Relaxed structures: P63/mmc Pt2Si3(10-10) on P4/mmm BaNb4O6(100)

3 cells of Pt2Si3(10-10) on 4 of BaNb4O6(100), with [0001] along [021]; the film is strained by +0.4% and −2.8% in the plane and +1.6% along its normal. The learned potential PET-MAD placed the film on the substrate, for up to three pairs of terminations. DFT then relaxed up to 6 Å on each side of the interface, with the rest of the substrate held and the rest of the film rigid, and the same atoms of each slab alone.

The interface (12 Ba, 48 Nb, 72 O, 48 Pt and 72 Si atoms), relaxed in r2SCAN+rVV10:
252
Lattice="8.3617 8.1947 0 -8.3617 8.1947 0 0 0 38.4" pbc="T T F"
O -0.006 4.096 6.656
O 4.175 4.096 6.656
O -6.278 6.192 6.73
O -2.097 6.192 6.73
O 2.084 6.192 6.73
O 6.265 6.192 6.73
O -6.271 10.201 6.736
O -2.09 10.201 6.736
O 2.09 10.201 6.736
O 6.271 10.201 6.736
O -0.006 12.291 6.656
O 4.174 12.291 6.656
Nb -2.092 4.103 6.792
Nb 2.089 4.103 6.792
Ba -4.183 8.192 6.833
Ba -0.002 8.192 6.833
Ba 4.179 8.192 6.833
Ba 8.36 8.192 6.833
Nb -2.092 12.298 6.792
Nb 2.089 12.298 6.792
Nb -2.09 2.102 8.745
Nb 2.091 2.102 8.745
Nb -0.005 4.097 8.71
Nb 4.176 4.097 8.71
Nb -2.093 6.092 8.748
Nb 2.088 6.092 8.748
O -6.272 8.194 8.703
O -2.091 8.194 8.703
O 2.09 8.194 8.703
O 6.271 8.194 8.703
Nb -2.09 10.297 8.745
Nb 2.091 10.297 8.745
Nb -0.004 12.292 8.71
Nb 4.176 12.292 8.71
Nb -2.093 14.287 8.748
Nb 2.088 14.287 8.748
O -0.001 1.991 8.822
O -4.184 6.208 8.82
O -0.003 6.208 8.82
O 4.177 6.208 8.82
O -4.182 10.185 8.822
O -0.001 10.185 8.822
O 4.18 10.185 8.822
O -0.004 14.402 8.82
O -4.184 4.101 10.882
Nb -2.09 4.097 10.923
O -0.003 4.101 10.882
Nb 2.091 4.097 10.923
O 4.178 4.101 10.882
O -6.276 6.206 10.891
O -2.095 6.206 10.891
O 2.086 6.206 10.891
O 6.266 6.206 10.891
Ba -4.182 8.194 10.901
Ba -0.001 8.194 10.901
Ba 4.179 8.194 10.901
Ba 8.36 8.194 10.901
O -6.273 10.183 10.89
O -2.092 10.183 10.89
O 2.089 10.183 10.89
O 6.269 10.183 10.89
Nb -2.09 12.292 10.923
O -0.003 12.296 10.882
Nb 2.091 12.292 10.923
O -6.267 8.188 12.934
O -2.075 8.2 12.94
O 6.26 8.201 12.921
Nb -2.087 10.273 12.947
Nb -2.096 14.305 12.935
O -0.004 2.005 12.969
Nb -2.092 2.093 12.971
Nb 2.086 2.087 12.951
Nb -4.167 4.103 12.988
Nb -0.019 4.108 12.984
Nb 4.169 4.087 12.98
Nb -2.085 6.125 12.97
Nb 2.083 6.114 12.961
O -4.177 6.207 12.989
O -0.003 6.218 12.983
O 4.168 6.196 12.966
O 2.082 8.207 12.958
O -4.179 10.171 12.988
O 0.009 10.186 13.004
O 4.174 10.196 13.001
Nb 2.09 10.3 12.97
Nb -0.005 12.287 12.981
Nb 2.086 14.294 12.963
O -0.003 14.393 12.976
O 6.249 6.158 14.944
Ba 0.027 0.026 14.992
O 2.029 2.018 15.044
O -2.053 2.087 15.039
O -6.281 6.18 15.034
O 2.045 6.207 15.021
Ba -4.217 8.174 15.019
Ba 4.14 8.227 14.994
O -2.034 10.192 15.023
O -4.164 4.134 15.105
Nb -2.065 4.139 15.147
O -0.013 4.098 15.135
Nb 2.04 4.089 15.096
O -2.068 6.242 15.052
Ba 0.038 8.218 15.09
O 2.099 10.201 15.144
O -4.197 12.238 15.053
Nb -2.086 12.274 15.109
O 0.002 12.286 15.13
Nb 2.09 12.298 15.205
O 6.255 8.257 16.587
O 4.151 6.126 16.736
O -6.271 8.188 16.875
O -2.105 8.266 16.921
O -4.234 10.174 16.903
O 0.049 6.217 17.033
Nb 6.205 6.295 16.969
O -0.088 14.551 16.97
O -0.003 2.041 17.104
Nb 2.084 5.999 17.091
Nb -6.316 10.179 17.144
Nb -2.246 10.212 17.088
O 4.306 10.239 17.112
Nb 4.139 4.081 17.168
Nb -4.093 4.174 17.217
Nb -6.261 6.244 17.158
O -4.165 6.246 17.207
Nb -2.093 6.298 17.174
O 2.453 8.187 17.217
Nb 6.329 10.083 17.23
Nb 2.308 10.42 17.24
Nb -0.084 12.538 17.246
O 0.05 10.268 17.333
Nb -0.148 4.163 17.374
Si 2.895 7.816 18.851
Si 1.913 3.821 18.953
Si -2.531 13.041 18.974
Si -0.065 10.14 19.07
Pt 5.352 7.266 19.643
Si 6.997 8.963 19.612
Si 1.216 14.111 19.622
Pt 3.41 5.448 19.747
Si -1.239 6.064 19.723
Si -4.22 9.028 19.666
Pt -2.473 10.67 19.728
Si 3.853 11.696 19.736
Pt 0.37 7.934 19.983
Pt 2.317 9.837 19.97
Pt -0.428 12.419 20.009
Pt 0.019 4.11 20.463
Pt -6.178 10.113 20.621
Pt -2.353 2.771 20.743
Si 4.489 9.186 20.707
Pt -3.253 7.076 20.796
Si -1.176 14.562 20.829
Si 1.362 5.978 20.863
Pt -7.832 7.978 20.866
Si -1.646 8.733 20.869
Si -4.382 11.61 20.868
Pt -5.293 5.398 21.068
Si 1.569 11.807 21.078
Si -5.471 7.842 21.791
Si -0.127 2.02 21.854
Si -2.894 4.875 21.899
Si 4.104 6.177 21.979
Si 1.283 8.896 22.125
Si -1.619 11.526 22.065
Si 0.166 4.848 22.878
Pt 3.768 8.497 22.91
Si 5.374 10.283 22.982
Si -5.542 10.395 22.978
Pt -1.92 13.918 23.038
Si -2.688 7.601 23.075
Pt -1.072 9.359 23.137
Si -0.257 15.652 23.075
Pt 1.801 6.669 23.187
Pt -3.865 12.101 23.189
Pt 0.917 11.138 23.286
Si 2.509 12.922 23.26
Pt -1.778 5.62 24.087
Pt -4.676 8.415 24.134
Pt -1.123 1.214 24.19
Pt 0.897 2.927 24.201
Si 5.627 7.683 24.216
Pt -3.85 3.959 24.286
Si 2.508 4.651 24.271
Pt -6.71 6.708 24.309
Si -0.224 7.37 24.25
Si -3.058 10.116 24.267
Si 2.948 10.351 24.252
Si 0.018 13.165 24.256
Si 2.656 7.542 25.336
Si -0.131 10.274 25.336
Si -2.918 13.005 25.336
Si -1.523 3.444 25.404
Si -4.31 6.175 25.404
Si -7.097 8.907 25.404
Si 1.428 3.547 26.509
Pt 3.049 5.302 26.507
Si -1.359 6.278 26.509
Pt 5.062 7.054 26.508
Pt 0.261 8.033 26.507
Si 6.681 8.808 26.508
Si -4.146 9.01 26.509
Pt 2.275 9.786 26.508
Pt -2.526 10.765 26.507
Si 3.894 11.539 26.508
Pt -0.512 12.517 26.508
Si 1.107 14.271 26.508
Si 4.217 9.007 27.65
Si 1.43 11.738 27.65
Si -1.357 14.47 27.65
Pt -2.518 2.565 27.655
Pt -0.519 4.327 27.66
Pt -5.306 5.297 27.655
Si 1.106 6.081 27.651
Pt -3.306 7.058 27.66
Pt -8.093 8.028 27.655
Si -1.682 8.812 27.651
Pt -6.093 9.79 27.66
Si -4.469 11.544 27.651
Si -0.126 2.079 28.792
Si -2.913 4.811 28.792
Si 4.06 6.175 28.812
Si -5.7 7.543 28.792
Si 1.272 8.907 28.812
Si -1.515 11.638 28.812
Si 0.018 4.938 29.917
Pt 1.695 6.624 29.892
Si -2.769 7.67 29.917
Pt 3.638 8.458 29.891
Pt -1.092 9.356 29.892
Si 5.316 10.142 29.914
Si -5.556 10.402 29.917
Pt 0.851 11.189 29.891
Pt -3.879 12.087 29.892
Si 2.529 12.873 29.914
Pt -1.936 13.921 29.891
Si -0.259 15.605 29.914
Si 2.518 4.678 30.991
Si -0.269 7.409 30.991
Si 5.602 7.673 30.987
Si -3.057 10.141 30.991
Si 2.815 10.405 30.987
Si 0.027 13.136 30.987
Pt -1.091 1.148 31.062
Pt 0.852 3.004 31.068
Pt -3.878 3.879 31.062
Pt -1.935 5.735 31.068
Pt -6.665 6.611 31.062
Pt -4.722 8.467 31.068
Si -1.508 3.444 31.803
Si -4.295 6.176 31.803
Si -7.083 8.907 31.803

The strained slab of P63/mmc Pt2Si3(10-10) alone (48 Pt and 72 Si atoms), relaxed in r2SCAN+rVV10:
120
Lattice="8.3617 8.1947 0 -8.3617 8.1947 0 0 0 25.92" pbc="T T F"
Si 2.642 7.524 6.525
Si -0.111 10.291 6.513
Si -2.94 12.983 6.505
Si -1.375 6.316 7.283
Pt 5.033 7.08 7.271
Pt 0.268 7.998 7.306
Si 6.674 8.76 7.259
Si -4.151 9.032 7.294
Pt -2.504 10.714 7.323
Si 1.09 14.227 7.344
Si 1.42 3.586 7.37
Pt 3.076 5.274 7.445
Pt 2.237 9.792 7.409
Si 3.89 11.478 7.351
Pt -0.563 12.541 7.398
Si 1.056 6.048 8.424
Si -1.704 8.753 8.409
Si 4.245 9.017 8.417
Si -4.476 11.462 8.422
Si 1.435 11.78 8.432
Si -1.375 14.53 8.412
Pt -2.469 2.515 8.46
Pt -0.591 4.356 8.463
Pt -5.274 5.269 8.469
Pt -3.352 7.065 8.453
Pt -8.084 8.018 8.456
Pt -6.132 9.784 8.462
Si -0.103 2.101 9.501
Si -2.941 4.785 9.501
Si 4.102 6.204 9.528
Si -5.724 7.523 9.501
Si 1.22 8.881 9.528
Si -1.557 11.616 9.528
Si 0.035 4.916 10.677
Pt 1.65 6.663 10.693
Si -2.759 7.639 10.669
Pt 3.648 8.409 10.688
Pt -1.129 9.375 10.68
Si 5.266 10.156 10.674
Si -5.537 10.377 10.675
Pt 0.844 11.148 10.694
Pt -3.903 12.104 10.687
Si 2.47 12.883 10.68
Pt -1.946 13.895 10.682
Si -0.309 15.623 10.67
Pt -1.13 1.199 11.809
Pt 0.865 2.951 11.802
Pt -3.928 3.925 11.803
Si 2.49 4.695 11.827
Pt -1.931 5.674 11.808
Pt -6.711 6.654 11.803
Si -0.315 7.418 11.837
Si 5.609 7.657 11.839
Pt -4.721 8.411 11.807
Si -3.089 10.142 11.835
Si 2.814 10.373 11.83
Si 0.017 13.115 11.831
Si 2.644 7.533 12.919
Si -0.144 10.265 12.919
Si -2.931 12.996 12.919
Si -1.535 3.435 12.987
Si -4.323 6.167 12.987
Si -7.11 8.898 12.987
Si 1.416 3.538 14.091
Pt 3.036 5.293 14.09
Si -1.371 6.269 14.091
Pt 5.05 7.045 14.091
Pt 0.248 8.025 14.09
Si 6.668 8.799 14.091
Si -4.159 9.001 14.091
Pt 2.262 9.777 14.091
Pt -2.539 10.756 14.09
Si 3.881 11.531 14.091
Pt -0.525 12.508 14.091
Si 1.094 14.262 14.091
Pt -2.531 2.556 15.238
Pt -0.531 4.318 15.242
Pt -5.318 5.288 15.238
Si 1.093 6.072 15.233
Pt -3.318 7.05 15.242
Pt -8.105 8.019 15.238
Si -1.694 8.804 15.233
Si 4.204 8.998 15.233
Pt -6.106 9.781 15.242
Si -4.481 11.535 15.233
Si 1.417 11.729 15.233
Si -1.37 14.461 15.233
Si -0.138 2.071 16.375
Si -2.926 4.802 16.375
Si 4.047 6.166 16.395
Si -5.713 7.534 16.375
Si 1.26 8.898 16.395
Si -1.528 11.63 16.395
Si 0.006 4.93 17.5
Pt 1.682 6.615 17.474
Si -2.781 7.661 17.5
Pt 3.626 8.449 17.474
Pt -1.105 9.347 17.474
Si 5.303 10.133 17.497
Si -5.569 10.393 17.5
Pt 0.838 11.181 17.474
Pt -3.892 12.078 17.474
Si 2.516 12.865 17.497
Pt -1.949 13.912 17.474
Si -0.272 15.596 17.497
Pt -1.104 1.139 18.645
Pt -3.891 3.871 18.645
Si 2.505 4.669 18.574
Pt -6.678 6.602 18.645
Si -0.282 7.4 18.574
Si 5.589 7.665 18.57
Si -3.069 10.132 18.574
Si 2.802 10.396 18.57
Si 0.015 13.128 18.57
Pt 0.84 2.995 18.651
Pt -1.947 5.727 18.651
Pt -4.735 8.458 18.651
Si -1.521 3.435 19.386
Si -4.308 6.167 19.386
Si -7.095 8.899 19.386

The interface (12 Ba, 48 Nb, 72 O, 48 Pt and 72 Si atoms), relaxed in r2SCAN+rVV10:
252
Lattice="8.3617 8.1947 0 -8.3617 8.1947 0 0 0 40.32" pbc="T T F"
O 0 2.093 7.344
O -4.184 6.106 7.311
O -0.003 6.106 7.311
O 4.178 6.106 7.311
O -4.181 10.288 7.344
O 0 10.288 7.344
O 4.181 10.288 7.344
O -0.003 14.301 7.311
Nb -2.091 2.087 7.764
Nb 2.09 2.087 7.764
Nb -4.184 4.104 7.751
Nb -0.003 4.104 7.751
Nb 4.178 4.104 7.751
Nb -2.099 6.11 7.756
Nb 2.082 6.11 7.756
Nb -2.09 10.282 7.764
Nb 2.09 10.282 7.764
Nb -0.003 12.299 7.751
Nb -2.099 14.304 7.756
Nb 2.082 14.304 7.756
O -6.277 8.202 7.875
O -2.097 8.202 7.875
O 2.084 8.202 7.875
O 6.265 8.202 7.875
Nb -2.089 4.103 9.68
Nb 2.092 4.103 9.68
Nb -2.089 12.297 9.68
Nb 2.092 12.297 9.68
O 0 4.094 9.785
O -6.276 6.205 9.757
O -2.095 6.205 9.757
O 2.086 6.205 9.757
O 6.267 6.205 9.757
Ba -4.185 8.196 9.767
Ba -0.004 8.196 9.767
Ba 4.177 8.196 9.767
Ba 8.358 8.196 9.767
O -6.271 10.19 9.763
O -2.091 10.19 9.763
O 2.09 10.19 9.763
O 6.271 10.19 9.763
O -4.181 12.289 9.785
O 0 12.289 9.785
O 4.181 12.289 9.785
O 0.001 1.984 11.862
Nb -2.089 2.074 11.897
Nb 2.092 2.074 11.897
Nb -0.003 4.097 11.898
Nb 4.177 4.097 11.898
Nb -2.09 6.121 11.899
Nb 2.091 6.121 11.899
O -4.181 6.215 11.863
O 0 6.215 11.863
O 4.181 6.215 11.863
O -6.269 8.196 11.895
O -2.088 8.196 11.895
O 2.092 8.196 11.895
O 6.273 8.196 11.895
O -4.18 10.179 11.862
O 0.001 10.179 11.862
O 4.182 10.179 11.862
Nb -2.089 10.269 11.897
Nb 2.092 10.269 11.897
Nb -0.003 12.292 11.898
Nb 4.177 12.292 11.898
Nb -2.09 14.316 11.899
Nb 2.091 14.316 11.899
O 0 14.409 11.863
Ba 0 0.001 13.937
Nb 2.092 4.12 13.94
O 2.087 6.221 13.937
O 6.27 6.196 13.91
O -6.271 10.194 13.91
O -2.088 10.169 13.937
Nb -2.094 12.269 13.94
O -4.182 4.097 14.029
Nb -2.111 4.11 13.969
O -0.006 4.106 13.959
O 4.18 4.097 13.965
O -6.25 6.184 13.979
O -2.106 6.215 13.957
Ba -4.172 8.181 13.991
Ba 0 8.195 14.014
Ba 4.172 8.209 13.991
O 2.105 10.174 13.957
O 6.249 10.205 13.98
O 0.005 12.283 13.959
Nb 2.11 12.279 13.969
O -0.01 1.999 15.958
Nb 2.11 2.123 16.016
O 0.004 6.2 16.024
O 4.165 6.192 16.001
O -6.25 8.203 15.973
O 6.248 8.186 15.974
O -4.166 10.197 16
O -0.005 10.189 16.024
Nb -2.111 14.267 16.016
O 0.008 14.39 15.958
Nb -2.102 2.093 16.085
Nb -0.023 4.083 16.101
Nb 4.181 4.097 16.136
Nb -2.078 6.119 16.122
Nb 2.073 6.097 16.091
O -4.188 6.198 16.106
O -2.105 8.225 16.07
O 2.104 8.163 16.07
O 4.187 10.192 16.106
Nb -2.075 10.293 16.091
Nb 2.077 10.27 16.122
Nb 0.02 12.305 16.1
Nb 2.1 14.297 16.084
Nb -4.182 4.097 16.244
Ba -0.001 0 17.743
O 6.272 6.21 17.934
O -6.273 10.176 17.934
O 2.086 6.07 18.04
O -2.086 10.313 18.042
O 0.054 4.039 18.145
O -2.025 6.192 18.1
Ba 4.168 8.007 18.13
Ba -4.168 8.381 18.129
O 2.022 10.198 18.1
O -0.056 12.35 18.145
O 4.18 4.096 18.195
Nb -1.936 4.182 18.174
O -6.383 6.331 18.25
O 6.381 10.059 18.25
Nb 1.935 12.207 18.174
Nb 2.134 4.025 18.278
Nb -2.135 12.358 18.276
O -4.182 4.099 18.406
Ba -0.003 8.197 18.477
Si -6.627 6.724 19.938
Si 6.623 9.667 19.938
Si -4.183 4.098 20.163
Si 2.618 2.632 20.761
Si -2.623 13.759 20.761
Si -0.165 5.271 20.898
Pt 7.293 7.403 20.893
Pt -7.298 8.988 20.895
Si 0.16 11.12 20.899
Pt -1.81 3.602 21.009
Pt 1.805 12.788 21.009
Si -2.818 8.035 21.06
Si 2.813 8.356 21.06
Pt -4.503 6.345 21.153
Pt 4.499 10.046 21.153
Si 0.216 2.763 22.023
Pt 1.796 4.534 22.048
Pt 3.756 6.317 22.047
Pt -3.76 10.074 22.046
Pt -1.801 11.858 22.049
Si -0.22 13.629 22.022
Si 5.356 8.016 22.051
Si -5.36 8.376 22.051
Si -2.52 5.565 22.179
Pt -0.843 7.202 22.165
Pt 0.839 9.189 22.166
Si 2.515 10.826 22.178
Si 4.178 4.098 23.104
Si 1.522 6.894 23.131
Si 8.359 8.196 23.091
Si -1.525 9.498 23.13
Si -2.703 2.796 23.225
Si 2.697 13.596 23.225
Pt -0.388 2.228 24.346
Si 1.226 3.982 24.277
Si 4.367 6.913 24.281
Pt -5.99 7.729 24.303
Pt 5.985 8.664 24.302
Si -4.372 9.478 24.28
Si -1.23 12.41 24.278
Pt 0.383 14.164 24.345
Pt -3.19 4.976 24.415
Si -1.565 6.719 24.379
Si 1.561 9.672 24.38
Pt 3.186 11.416 24.413
Pt 3.183 3.229 25.444
Pt 2.422 7.684 25.437
Pt -2.425 8.709 25.434
Pt -3.186 13.164 25.447
Si -1.195 4.197 25.485
Pt 0.416 5.949 25.471
Si 6.786 6.717 25.483
Si -4.04 6.968 25.486
Si 4.037 9.425 25.486
Si -6.789 9.676 25.483
Pt -0.419 10.443 25.475
Si 1.191 12.196 25.485
Si 2.784 5.463 26.636
Si -0.003 8.195 26.636
Si 6.963 9.562 26.568
Si -2.79 10.927 26.636
Si 4.176 12.293 26.568
Si 1.389 15.025 26.568
Si 2.627 2.633 27.739
Pt -1.78 3.611 27.74
Si -0.161 5.364 27.739
Pt -4.567 6.342 27.74
Pt 7.356 7.322 27.738
Si -2.948 8.096 27.739
Si 2.948 8.298 27.74
Pt -7.354 9.074 27.74
Pt 4.568 10.053 27.738
Si 0.161 11.029 27.74
Pt 1.781 12.785 27.738
Si -2.626 13.761 27.74
Si 0.162 2.832 28.882
Pt 1.789 4.585 28.887
Si -2.625 5.563 28.882
Pt 3.788 6.346 28.891
Pt -0.998 7.316 28.887
Si 5.413 8.101 28.882
Si -5.412 8.295 28.882
Pt 1.001 9.078 28.891
Pt -3.786 10.048 28.887
Si 2.625 10.832 28.882
Pt -1.786 11.81 28.891
Si -0.162 13.564 28.882
Si -2.782 2.732 30.044
Si 4.181 4.099 30.023
Si -5.57 5.463 30.044
Si 1.394 6.831 30.023
Si -8.357 8.195 30.044
Si -1.393 9.562 30.023
Pt -0.416 2.283 31.122
Si 1.261 3.967 31.146
Pt -3.204 5.014 31.122
Si -1.526 6.698 31.146
Si 4.326 6.958 31.148
Pt -5.991 7.746 31.122
Pt 6.002 8.644 31.123
Si -4.313 9.43 31.146
Si 1.538 9.69 31.148
Pt 3.215 11.375 31.123
Si -1.249 12.421 31.148
Pt 0.428 14.107 31.123
Si -1.24 4.23 32.219
Si 6.825 6.697 32.223
Si -4.027 6.961 32.219
Si 4.038 9.429 32.223
Si -6.814 9.693 32.219
Si 1.25 12.16 32.223
Pt 3.216 3.168 32.293
Pt 0.429 5.899 32.293
Pt 2.372 7.755 32.299
Pt -2.358 8.631 32.293
Pt -0.415 10.487 32.299
Pt -3.202 13.218 32.299
Si 2.799 5.464 33.034
Si 0.012 8.195 33.034
Si -2.776 10.927 33.034
